Relaxed structures: I4/mmm Sr4P2O(001) on Ia-3 Lu2O3(100)

5 cells of Sr4P2O(001) on 1 of Lu2O3(100), with [120] along [001]; the film is strained by −4.5% and −4.5% in the plane and +2.5% along its normal. The learned potential PET-MAD placed the film on the substrate, for up to three pairs of terminations. DFT then relaxed up to 6 Å on each side of the interface, with the rest of the substrate held and the rest of the film rigid, and the same atoms of each slab alone.

The interface (64 Lu, 111 O, 30 P and 60 Sr atoms), relaxed in r2SCAN+rVV10:
265
Lattice="10.2395 0 0 0 10.2395 0 0 0 60.48" pbc="T T F"
O 8.641 6.395 7.608
Lu 4.771 7.437 8.814
Lu 9.754 7.615 8.815
Lu 7.916 5.096 9.065
Lu 2.535 0.127 9.151
O 1.357 8.552 9.546
O 3.85 1.578 9.784
O 9.248 3.618 9.823
O 6.37 6.756 9.764
O 3.634 6.191 9.872
O 4.071 9.027 9.908
O 8.786 9.011 9.899
O 6.956 0.855 10.036
O 1.242 1.13 10.345
O 6.459 3.995 10.253
O 9.104 6.34 10.38
Lu 5.287 0.431 11.039
Lu 7.758 2.461 10.998
Lu 5.215 5.334 11.227
Lu 2.547 7.615 11.213
Lu 10.178 9.929 11.218
Lu 2.668 2.428 11.31
Lu 7.63 7.798 11.253
Lu 10.121 4.731 11.364
O 1.131 6.339 12.219
O 9.194 1.216 12.303
O 4.031 3.875 12.271
O 6.14 9.032 12.266
O 1.57 9.105 12.526
O 3.576 1.097 12.601
O 1.256 3.55 12.596
O 8.688 4.011 12.647
O 6.685 6.244 12.586
O 6.373 1.624 12.673
O 3.877 6.683 12.689
O 8.98 8.693 12.737
Lu 7.64 0.053 13.468
Lu 2.584 5.116 13.479
Lu 4.822 2.536 13.819
Lu 9.899 2.548 13.827
Lu 0.331 7.689 13.81
Lu 5.445 7.681 13.809
Lu 2.564 10.225 14.146
Lu 7.667 5.125 14.166
O 1.23 1.562 14.951
O 6.349 3.558 14.951
O 9.01 6.682 14.951
O 3.89 8.678 14.951
O 8.678 1.11 15.072
O 3.558 4.01 15.072
O 1.562 6.229 15.072
O 6.682 9.13 15.072
O 4.01 1.23 15.404
O 9.13 3.89 15.404
O 6.229 6.349 15.404
O 1.11 9.01 15.404
Lu 0 0.339 16.402
Lu 2.56 2.56 16.402
Lu 7.68 2.56 16.402
Lu 5.12 4.78 16.402
Lu 0 5.459 16.402
Lu 2.56 7.68 16.402
Lu 7.68 7.68 16.402
Lu 5.12 9.9 16.402
O 6.229 1.23 17.4
O 1.11 3.89 17.4
O 4.01 6.349 17.4
O 9.13 9.01 17.4
O 1.562 1.11 17.732
O 6.682 4.01 17.732
O 8.678 6.229 17.732
O 3.558 9.13 17.732
O 9.01 1.562 17.852
O 3.89 3.558 17.852
O 1.23 6.682 17.852
O 6.349 8.678 17.852
Lu 7.68 0 18.622
Lu 2.56 5.12 18.622
Lu 0.339 2.56 18.962
Lu 5.459 2.56 18.962
Lu 4.78 7.68 18.962
Lu 9.9 7.68 18.962
Lu 2.56 0 19.301
Lu 7.68 5.12 19.301
O 3.89 1.562 20.071
O 9.01 3.558 20.071
O 6.349 6.682 20.071
O 1.23 8.678 20.071
O 6.682 1.11 20.191
O 1.562 4.01 20.191
O 3.558 6.229 20.191
O 8.678 9.13 20.191
O 1.11 1.23 20.523
O 6.229 3.89 20.523
O 9.13 6.349 20.523
O 4.01 9.01 20.523
Lu 5.12 0.339 21.521
Lu 2.56 2.56 21.521
Lu 7.68 2.56 21.521
Lu 0 4.78 21.521
Lu 5.12 5.459 21.521
Lu 2.56 7.68 21.521
Lu 7.68 7.68 21.521
Lu 0 9.9 21.521
O 9.13 1.23 22.519
O 4.01 3.89 22.519
O 1.11 6.349 22.519
O 6.229 9.01 22.519
O 3.558 1.11 22.852
O 8.678 4.01 22.852
O 6.682 6.229 22.852
O 1.562 9.13 22.852
O 6.349 1.562 22.972
O 1.23 3.558 22.972
O 3.89 6.682 22.972
O 9.01 8.678 22.972
Lu 7.68 0.022 23.716
Lu 2.567 5.127 23.727
Lu 4.786 2.555 24.056
Lu 9.906 2.561 24.087
Lu 0.362 7.715 24.093
Lu 5.413 7.691 24.056
Lu 7.7 5.128 24.431
Lu 2.551 10.212 24.429
O 1.214 1.519 25.144
O 6.387 3.549 25.167
O 3.867 8.655 25.247
O 8.669 1.127 25.326
O 3.573 4.004 25.269
O 1.607 6.291 25.295
O 9.016 6.699 25.31
O 6.629 9.181 25.264
O 4.01 1.225 25.592
O 6.229 6.357 25.582
O 9.175 3.92 25.713
O 1.087 9.011 25.677
Lu 2.551 2.534 26.527
Lu 7.558 7.833 26.493
Lu 7.7 2.565 26.615
Lu 5.113 4.811 26.574
Lu 0.182 5.586 26.587
Lu 10.192 0.294 26.708
Lu 5.006 9.904 26.68
Lu 2.581 7.757 26.859
O 1.26 4.02 27.419
O 3.923 6.226 27.558
O 8.925 9.027 27.564
O 6.228 1.23 27.68
O 1.338 1.364 27.906
O 6.759 4.181 27.918
O 6.226 8.57 27.999
O 3.453 9.363 28.004
O 4.022 3.322 28.053
O 8.855 1.514 28.241
O 1.212 6.599 28.204
Lu 2.734 4.98 28.832
Lu 7.515 9.989 28.795
Lu 0.201 2.909 28.861
Lu 5.763 2.736 29.084
Sr 2.895 1.14 29.668
Sr 6.937 5.788 29.855
O 1.851 3.351 30.013
Sr 4.566 8.447 29.959
Sr 0.327 7.301 30.422
P 8.92 3.912 30.966
P 5.724 1.084 31.134
P 4.105 5.719 31.138
P 7.792 8.268 31.141
Sr 9.092 0.826 31.189
P 1.517 9.787 31.562
Sr 1.557 4.301 32.177
O 0.616 6.581 32.812
Sr 3.611 0.578 33.444
Sr 7.466 2.675 33.421
O 8.784 0.663 33.541
Sr 5.887 6.825 33.462
Sr 2.684 7.498 33.501
Sr 8.93 5.543 33.637
Sr 9.835 8.709 33.61
O 2.585 2.727 33.71
Sr 4.542 3.882 33.674
Sr 6.673 9.816 33.657
Sr 0.606 1.661 34.008
O 6.736 4.756 34.033
O 4.628 8.745 33.972
P 5.698 1.632 35.823
P 9.794 3.68 35.823
P 3.65 5.728 35.823
P 7.746 7.776 35.823
P 1.602 9.824 35.823
Sr 8.769 0.607 36.456
Sr 2.625 2.655 36.456
Sr 6.721 4.703 36.456
Sr 0.577 6.75 36.456
Sr 4.673 8.798 36.456
Sr 5.695 1.632 38.892
Sr 9.791 3.68 38.892
Sr 3.647 5.728 38.892
Sr 7.743 7.775 38.892
Sr 1.599 9.823 38.892
P 8.768 0.609 39.528
P 2.625 2.657 39.528
P 6.72 4.705 39.528
P 0.577 6.753 39.528
P 4.673 8.8 39.528
Sr 3.648 0.608 41.761
Sr 0.577 1.632 41.761
O 5.697 1.632 41.759
Sr 7.744 2.656 41.761
Sr 4.673 3.68 41.761
O 9.792 3.68 41.759
Sr 1.601 4.704 41.761
O 3.649 5.728 41.759
Sr 8.768 5.728 41.761
Sr 5.696 6.752 41.761
Sr 2.625 7.776 41.761
O 7.745 7.776 41.759
Sr 9.792 8.8 41.761
O 1.601 9.824 41.759
Sr 6.721 9.824 41.761
P 8.77 0.608 43.994
P 2.626 2.656 43.994
P 6.722 4.704 43.994
P 0.578 6.752 43.994
P 4.674 8.8 43.994
Sr 5.697 1.631 44.627
Sr 9.793 3.679 44.627
Sr 3.649 5.727 44.627
Sr 7.745 7.774 44.627
Sr 1.601 9.822 44.627
Sr 8.767 0.608 47.064
Sr 2.623 2.656 47.064
Sr 6.719 4.704 47.064
Sr 0.575 6.752 47.064
Sr 4.671 8.799 47.064
P 5.696 1.633 47.699
P 9.792 3.681 47.699
P 3.648 5.729 47.699
P 7.744 7.777 47.699
P 1.601 9.825 47.699
Sr 3.651 0.609 50.017
Sr 0.575 1.631 50.022
Sr 7.746 2.657 50.017
Sr 4.671 3.679 50.022
Sr 1.603 4.705 50.017
Sr 8.767 5.727 50.022
Sr 5.698 6.753 50.017
Sr 2.623 7.775 50.022
Sr 9.794 8.8 50.017
Sr 6.719 9.823 50.022
O 8.767 0.606 50.28
O 2.623 2.654 50.28
O 6.719 4.702 50.28
O 0.575 6.749 50.28
O 4.671 8.797 50.28
P 5.696 1.628 52.215
P 9.791 3.675 52.215
P 3.648 5.723 52.215
P 7.743 7.771 52.215
P 1.6 9.819 52.215
Sr 8.763 0.612 52.827
Sr 2.619 2.659 52.827
Sr 6.715 4.707 52.827
Sr 0.571 6.755 52.827
Sr 4.667 8.803 52.827

The strained slab of I4/mmm Sr4P2O(001) alone (15 O, 30 P and 60 Sr atoms), relaxed in r2SCAN+rVV10:
105
Lattice="10.2395 0 0 0 10.2395 0 0 0 35.84" pbc="T T F"
Sr 4.654 8.818 6.79
Sr 8.757 0.623 7.013
Sr 2.606 2.681 7.015
Sr 6.698 4.714 7.013
Sr 0.551 6.769 7.014
P 5.657 1.588 7.579
P 9.774 3.697 7.595
P 3.649 5.804 7.579
P 7.665 7.812 7.579
P 1.642 9.821 7.579
O 8.758 0.62 9.488
O 2.61 2.681 9.491
O 6.696 4.712 9.488
O 0.55 6.774 9.49
Sr 3.643 0.612 9.777
Sr 0.569 1.647 9.798
Sr 7.723 2.662 9.797
Sr 4.654 3.696 9.831
Sr 1.584 4.732 9.802
Sr 8.738 5.747 9.795
Sr 5.664 6.782 9.778
Sr 2.62 7.806 9.773
Sr 9.774 8.816 9.832
Sr 6.688 9.827 9.775
O 4.654 8.817 10.213
P 5.678 1.65 12.09
P 9.774 3.698 12.09
P 3.63 5.745 12.09
P 7.726 7.793 12.09
P 1.582 9.841 12.09
Sr 8.749 0.624 12.724
Sr 2.605 2.672 12.724
Sr 6.701 4.72 12.724
Sr 0.557 6.768 12.724
Sr 4.653 8.816 12.724
Sr 5.675 1.649 15.16
Sr 9.771 3.697 15.16
Sr 3.627 5.745 15.16
Sr 7.723 7.793 15.16
Sr 1.58 9.841 15.16
P 8.749 0.626 15.796
P 2.605 2.674 15.796
P 6.701 4.722 15.796
P 0.557 6.77 15.796
P 4.653 8.818 15.796
Sr 3.629 0.626 18.028
Sr 0.557 1.65 18.028
O 5.677 1.65 18.027
Sr 7.724 2.674 18.028
Sr 4.653 3.698 18.028
O 9.773 3.698 18.027
Sr 1.581 4.721 18.028
O 3.629 5.745 18.027
Sr 8.749 5.745 18.028
Sr 5.677 6.769 18.028
Sr 2.605 7.793 18.028
O 7.725 7.793 18.027
Sr 9.772 8.817 18.028
O 1.581 9.841 18.027
Sr 6.701 9.841 18.028
P 8.75 0.626 20.261
P 2.606 2.674 20.261
P 6.702 4.722 20.261
P 0.558 6.77 20.261
P 4.654 8.817 20.261
Sr 5.677 1.648 20.895
Sr 9.773 3.696 20.895
Sr 3.629 5.744 20.895
Sr 7.725 7.792 20.895
Sr 1.581 9.84 20.895
Sr 8.747 0.625 23.331
Sr 2.603 2.673 23.331
Sr 6.699 4.721 23.331
Sr 0.555 6.769 23.331
Sr 4.651 8.817 23.331
P 5.677 1.651 23.967
P 9.773 3.698 23.967
P 3.629 5.746 23.967
P 7.725 7.794 23.967
P 1.581 9.842 23.967
Sr 3.631 0.626 26.285
Sr 0.555 1.649 26.29
Sr 7.727 2.674 26.285
Sr 4.651 3.697 26.29
Sr 1.583 4.722 26.285
Sr 8.747 5.745 26.29
Sr 5.679 6.77 26.285
Sr 2.603 7.792 26.29
Sr 9.774 8.818 26.285
Sr 6.699 9.84 26.29
O 8.747 0.623 26.548
O 2.603 2.671 26.548
O 6.699 4.719 26.548
O 0.555 6.767 26.548
O 4.651 8.815 26.548
P 5.676 1.645 28.483
P 9.772 3.693 28.483
P 3.628 5.741 28.483
P 7.724 7.789 28.483
P 1.58 9.837 28.483
Sr 8.743 0.629 29.095
Sr 2.6 2.677 29.095
Sr 6.695 4.725 29.095
Sr 0.552 6.773 29.095
Sr 4.647 8.821 29.095

The interface (64 Lu, 111 O, 30 P and 60 Sr atoms), relaxed in r2SCAN+rVV10:
265
Lattice="10.2395 0 0 0 10.2395 0 0 0 60.48" pbc="T T F"
O 6.517 3.846 7.435
O 8.832 6.405 7.432
Lu 7.676 5.127 8.575
Lu 5.659 2.553 8.668
Lu 9.704 7.688 8.671
Lu 2.559 0.004 9.061
O 3.798 1.747 9.456
O 1.325 8.504 9.456
O 6.686 1.093 9.745
O 9.054 3.707 9.728
O 6.299 6.54 9.726
O 8.674 9.147 9.742
O 1.27 1.055 10.235
O 3.849 9.192 10.236
O 6.228 3.75 10.274
O 9.127 6.491 10.272
Lu 7.818 2.479 10.968
Lu 7.538 7.766 10.965
Lu 5.226 0.359 11.077
Lu 10.132 9.886 11.077
Lu 2.593 2.447 11.162
Lu 9.99 4.841 11.193
Lu 5.369 5.402 11.193
Lu 2.527 7.798 11.162
O 3.978 3.891 12.113
O 1.143 6.353 12.112
O 9.189 1.201 12.159
O 6.17 9.043 12.159
O 3.575 1.12 12.442
O 1.203 3.571 12.409
O 3.92 6.671 12.408
O 1.545 9.122 12.442
O 8.62 3.979 12.523
O 6.742 6.266 12.521
O 6.389 1.565 12.589
O 8.974 8.679 12.588
Lu 2.561 5.123 13.3
Lu 7.679 0.001 13.371
Lu 4.814 2.562 13.68
Lu 9.9 2.554 13.688
Lu 0.304 7.681 13.68
Lu 5.458 7.688 13.687
Lu 2.559 0 14.034
Lu 7.678 5.121 14.075
O 1.23 1.562 14.823
O 6.349 3.558 14.823
O 9.01 6.682 14.823
O 3.89 8.678 14.823
O 8.678 1.11 14.943
O 3.558 4.01 14.943
O 1.562 6.229 14.943
O 6.682 9.13 14.943
O 4.01 1.23 15.275
O 9.13 3.89 15.275
O 6.229 6.349 15.275
O 1.11 9.01 15.275
Lu 0 0.339 16.273
Lu 2.56 2.56 16.273
Lu 7.68 2.56 16.273
Lu 5.12 4.78 16.273
Lu 0 5.459 16.273
Lu 2.56 7.68 16.273
Lu 7.68 7.68 16.273
Lu 5.12 9.9 16.273
O 6.229 1.23 17.271
O 1.11 3.89 17.271
O 4.01 6.349 17.271
O 9.13 9.01 17.271
O 1.562 1.11 17.603
O 6.682 4.01 17.603
O 8.678 6.229 17.603
O 3.558 9.13 17.603
O 9.01 1.562 17.723
O 3.89 3.558 17.723
O 1.23 6.682 17.723
O 6.349 8.678 17.723
Lu 7.68 0 18.493
Lu 2.56 5.12 18.493
Lu 0.339 2.56 18.833
Lu 5.459 2.56 18.833
Lu 4.78 7.68 18.833
Lu 9.9 7.68 18.833
Lu 2.56 0 19.172
Lu 7.68 5.12 19.172
O 3.89 1.562 19.942
O 9.01 3.558 19.942
O 6.349 6.682 19.942
O 1.23 8.678 19.942
O 6.682 1.11 20.062
O 1.562 4.01 20.062
O 3.558 6.229 20.062
O 8.678 9.13 20.062
O 1.11 1.23 20.395
O 6.229 3.89 20.395
O 9.13 6.349 20.395
O 4.01 9.01 20.395
Lu 5.12 0.339 21.393
Lu 2.56 2.56 21.393
Lu 7.68 2.56 21.393
Lu 0 4.78 21.393
Lu 5.12 5.459 21.393
Lu 2.56 7.68 21.393
Lu 7.68 7.68 21.393
Lu 0 9.9 21.393
O 9.13 1.23 22.39
O 4.01 3.89 22.39
O 1.11 6.349 22.39
O 6.229 9.01 22.39
O 3.558 1.11 22.723
O 8.678 4.01 22.723
O 6.682 6.229 22.723
O 1.562 9.13 22.723
O 6.349 1.562 22.843
O 1.23 3.558 22.843
O 3.89 6.682 22.843
O 9.01 8.678 22.843
Lu 7.688 0.027 23.621
Lu 2.538 5.111 23.589
Lu 9.925 2.551 23.925
Lu 4.794 2.56 23.96
Lu 0.313 7.649 23.969
Lu 5.457 7.684 23.954
Lu 7.683 5.142 24.32
Lu 2.563 10.235 24.273
O 3.915 8.711 25.019
O 1.259 1.555 25.07
O 1.522 6.181 25.111
O 8.655 1.176 25.184
O 6.358 3.605 25.219
O 3.541 3.991 25.164
O 6.691 9.155 25.24
O 8.967 6.701 25.251
O 9.162 3.896 25.355
O 4.045 1.229 25.495
O 1.091 9.003 25.459
O 6.236 6.376 25.558
Lu 4.971 4.792 26.447
Lu 2.523 7.648 26.403
Lu 10.233 0.329 26.462
Lu 7.619 7.835 26.547
Lu 2.609 2.457 26.596
Lu 7.84 2.702 26.596
Lu 10.2 5.351 26.572
Lu 5.077 9.96 26.564
O 1.264 3.9 27.442
O 3.978 6.367 27.411
O 6.279 1.306 27.591
O 9.053 9.085 27.556
O 1.072 6.705 27.732
O 3.484 9.13 27.72
O 9.029 1.513 27.845
O 1.398 1.183 27.892
O 3.989 3.588 27.937
O 8.81 4.263 28.04
O 6.339 8.693 28.139
Lu 7.691 0.168 28.636
Lu 2.531 5.229 28.583
Lu 0.195 2.679 28.818
Lu 4.481 7.887 29.06
Sr 1.081 8.758 29.272
O 2.722 7.039 29.616
Sr 4.885 2.269 29.772
Sr 8.58 5.09 30.326
P 1.51 3.716 31.021
P 7.777 1.433 31.127
P 5.696 5.723 31.305
Sr 6.923 8.584 31.295
P 3.951 9.586 31.391
Sr 2.595 6.396 31.669
P 9.808 7.577 31.684
Sr 2.663 1.562 33.03
Sr 9.838 2.524 33.287
Sr 6.679 3.498 33.284
O 6.825 8.672 33.722
Sr 1.665 8.803 33.769
Sr 8.906 9.761 33.802
Sr 5.696 0.494 33.892
O 4.637 2.506 33.908
Sr 7.771 6.54 33.877
Sr 4.715 7.686 33.898
O 0.717 0.635 34.05
O 8.718 4.43 33.988
Sr 0.499 5.588 33.974
Sr 3.691 4.538 34.101
O 2.618 6.643 34.084
P 7.773 1.505 35.967
P 1.629 3.553 35.967
P 5.725 5.601 35.967
P 9.821 7.649 35.967
P 3.677 9.697 35.967
Sr 0.604 0.48 36.601
Sr 4.7 2.528 36.601
Sr 8.796 4.575 36.601
Sr 2.652 6.623 36.601
Sr 6.748 8.671 36.601
Sr 7.77 1.505 39.037
Sr 1.626 3.553 39.037
Sr 5.722 5.6 39.037
Sr 9.818 7.648 39.037
Sr 3.674 9.696 39.037
P 0.604 0.482 39.673
P 4.699 2.53 39.673
P 8.795 4.578 39.673
P 2.652 6.625 39.673
P 6.747 8.673 39.673
Sr 5.723 0.481 41.906
Sr 2.652 1.505 41.906
O 7.771 1.505 41.904
Sr 9.819 2.529 41.906
O 1.628 3.553 41.904
Sr 6.748 3.553 41.906
Sr 3.675 4.577 41.906
Sr 0.604 5.601 41.906
O 5.724 5.601 41.904
Sr 7.771 6.625 41.906
Sr 4.7 7.649 41.906
O 9.819 7.649 41.904
Sr 1.627 8.672 41.906
O 3.676 9.697 41.904
Sr 8.796 9.697 41.906
P 0.605 0.481 44.139
P 4.701 2.529 44.139
P 8.797 4.577 44.139
P 2.653 6.625 44.139
P 6.749 8.673 44.139
Sr 7.772 1.504 44.772
Sr 1.628 3.551 44.772
Sr 5.724 5.599 44.772
Sr 9.82 7.647 44.772
Sr 3.676 9.695 44.772
Sr 0.602 0.481 47.208
Sr 4.698 2.529 47.208
Sr 8.794 4.577 47.208
Sr 2.65 6.624 47.208
Sr 6.746 8.672 47.208
P 7.771 1.506 47.844
P 1.628 3.554 47.844
P 5.723 5.601 47.844
P 9.819 7.649 47.844
P 3.676 9.697 47.844
Sr 5.725 0.482 50.162
Sr 2.65 1.504 50.167
Sr 9.821 2.53 50.162
Sr 6.746 3.552 50.167
Sr 3.678 4.577 50.162
Sr 0.602 5.6 50.167
Sr 7.773 6.625 50.162
Sr 4.698 7.648 50.167
Sr 1.63 8.673 50.162
Sr 8.794 9.695 50.167
O 0.602 0.479 50.425
O 4.698 2.526 50.425
O 8.794 4.574 50.425
O 2.65 6.622 50.425
O 6.746 8.67 50.425
P 7.771 1.5 52.36
P 1.627 3.548 52.36
P 5.723 5.596 52.36
P 9.818 7.644 52.36
P 3.675 9.692 52.36
Sr 0.598 0.484 52.972
Sr 4.694 2.532 52.972
Sr 8.79 4.58 52.972
Sr 2.646 6.628 52.972
Sr 6.742 8.676 52.972
